Relaxed structures: P63mc GaN(11-20) on Pbca HfO2(011)

2 cells of GaN(11-20) on 1 of HfO2(011), with [0001] along [100]; the film is strained by +2.0% and −2.8% in the plane and +0.1% along its normal. The learned potential PET-MAD placed the film on the substrate, for up to three pairs of terminations. DFT then relaxed up to 6 Å on each side of the interface, with the rest of the substrate held and the rest of the film rigid, and the same atoms of each slab alone.

The strained slab of P63mc GaN(11-20) alone (48 Ga and 48 N atoms), relaxed in r2SCAN+rVV10:
96
Lattice="5.037 0 0 0 11.2489 0 0 0 30.72" pbc="T T F"
N 3.751 0.466 6.603
N 1.233 2.357 6.604
N 3.752 6.09 6.603
N 1.233 7.982 6.604
Ga 1.945 0.66 6.82
Ga 4.463 2.164 6.819
Ga 1.945 6.284 6.82
Ga 4.464 7.789 6.819
Ga 1.832 3.306 8.153
N 3.759 3.299 8.196
N 1.241 5.149 8.196
Ga 4.35 5.142 8.152
Ga 1.832 8.93 8.152
N 3.759 8.924 8.196
N 1.241 10.773 8.196
Ga 4.35 10.767 8.152
Ga 1.837 0.484 9.808
N 3.77 0.477 9.787
N 1.252 2.347 9.788
Ga 4.355 2.34 9.807
Ga 1.837 6.108 9.808
N 3.77 6.101 9.787
N 1.252 7.972 9.788
Ga 4.355 7.965 9.807
Ga 1.833 3.29 11.376
N 3.765 3.3 11.382
N 1.246 5.149 11.382
Ga 4.351 5.159 11.375
Ga 1.833 8.915 11.376
N 3.765 8.924 11.382
N 1.246 10.774 11.382
Ga 4.351 10.783 11.375
Ga 1.833 0.478 12.968
N 3.766 0.485 12.967
N 1.248 2.34 12.968
Ga 4.352 2.347 12.967
Ga 1.833 6.103 12.968
N 3.766 6.11 12.967
N 1.248 7.964 12.968
Ga 4.352 7.971 12.967
Ga 1.833 3.291 14.562
N 3.766 3.297 14.561
N 1.248 5.152 14.562
Ga 4.352 5.159 14.561
Ga 1.833 8.915 14.562
N 3.766 8.922 14.561
N 1.248 10.777 14.562
Ga 4.352 10.783 14.561
Ga 1.833 0.478 16.155
N 3.766 0.485 16.154
N 1.248 2.34 16.155
Ga 4.352 2.347 16.154
Ga 1.833 6.103 16.155
N 3.766 6.11 16.154
N 1.248 7.964 16.155
Ga 4.352 7.971 16.154
Ga 1.833 3.291 17.749
N 3.766 3.297 17.748
N 1.248 5.152 17.749
Ga 4.352 5.159 17.748
Ga 1.833 8.915 17.749
N 3.766 8.922 17.748
N 1.248 10.777 17.749
Ga 4.352 10.783 17.748
Ga 1.833 0.478 19.343
N 3.766 0.485 19.341
N 1.248 2.34 19.343
Ga 4.352 2.347 19.341
Ga 1.833 6.103 19.343
N 3.766 6.11 19.341
N 1.248 7.964 19.343
Ga 4.352 7.971 19.341
Ga 1.838 3.297 20.91
N 3.773 3.288 20.937
N 1.256 5.16 20.938
Ga 4.357 5.151 20.908
Ga 1.838 8.922 20.91
N 3.773 8.912 20.937
N 1.256 10.784 20.938
Ga 4.357 10.775 20.908
N 3.761 0.482 22.525
N 1.242 2.339 22.524
N 3.761 6.106 22.525
N 1.242 7.963 22.524
Ga 1.833 0.496 22.566
Ga 4.351 2.327 22.566
Ga 1.833 6.12 22.566
Ga 4.351 7.952 22.566
Ga 1.946 3.481 23.887
Ga 4.465 4.964 23.888
Ga 1.946 9.106 23.887
Ga 4.465 10.588 23.888
N 3.748 3.27 24.121
N 1.23 5.175 24.122
N 3.748 8.895 24.121
N 1.23 10.8 24.122
